Relaxed crystal structures

LaTcN3 (C2/c), relaxed in r2SCAN:
{"group": "C2/c", "cell": {"a": 10.658, "b": 10.244, "c": 6.184, "beta": 107.26}, "sites": [["La", "4e", 0, 0.0955, 0.25], ["La", "4e", 0, 0.674, 0.25], ["Tc", "8f", 0.2089, 0.4097, 0.2531], ["N", "8f", 0.1178, 0.1148, 0.6613], ["N", "8f", 0.1218, 0.2646, 0.1429], ["N", "8f", 0.1542, 0.4821, 0.4943]]}

ThTaN3 (R-3c), relaxed in r2SCAN:
{"group": "R-3c", "cell": {"a": 5.736, "c": 13.792}, "sites": [["Th", "6a", 0, 0, 0.25], ["Ta", "6b", 0, 0, 0], ["N", "18e", 0.5855, 0, 0.25]]}

CeMoN3 (R-3c), relaxed in r2SCAN:
{"group": "R-3c", "cell": {"a": 5.592, "c": 13.439}, "sites": [["Ce", "6a", 0, 0, 0.25], ["Mo", "6b", 0, 0, 0], ["N", "18e", 0.5792, 0, 0.25]]}

CeTaN3 (Pnma), relaxed in r2SCAN:
{"group": "Pnma", "cell": {"a": 5.692, "b": 7.949, "c": 5.589}, "sites": [["Ce", "4c", 0.0442, 0.25, 0.9934], ["Ta", "4b", 0, 0, 0.5], ["N", "4c", 0.4696, 0.25, 0.1003], ["N", "8d", 0.3031, 0.0521, 0.6977]]}

TaNbN3 (Pnma), relaxed in r2SCAN:
{"group": "Pnma", "cell": {"a": 8.206, "b": 2.996, "c": 8.117}, "sites": [["Ta", "4c", 0.4791, 0.25, 0.1874], ["Nb", "4c", 0.6941, 0.75, 0.4957], ["N", "4c", 0.6194, 0.75, 0.0479], ["N", "4c", 0.7216, 0.25, 0.2978], ["N", "4c", 0.4543, 0.75, 0.3721]]}

TiTaN3 (Pnma), relaxed in r2SCAN:
{"group": "Pnma", "cell": {"a": 8.012, "b": 2.973, "c": 8.108}, "sites": [["Ta", "4c", 0.4875, 0.25, 0.1855], ["Ti", "4c", 0.6872, 0.75, 0.4982], ["N", "4c", 0.6204, 0.75, 0.0578], ["N", "4c", 0.7305, 0.25, 0.3109], ["N", "4c", 0.456, 0.75, 0.3708]]}

TiTaN3 (Pnma), relaxed in r2SCAN:
{"group": "Pnma", "cell": {"a": 8.165, "b": 2.952, "c": 7.856}, "sites": [["Ti", "4c", 0.4871, 0.25, 0.1818], ["Ta", "4c", 0.6944, 0.75, 0.5034], ["N", "4c", 0.6196, 0.75, 0.0567], ["N", "4c", 0.7343, 0.25, 0.3046], ["N", "4c", 0.4582, 0.75, 0.3716]]}
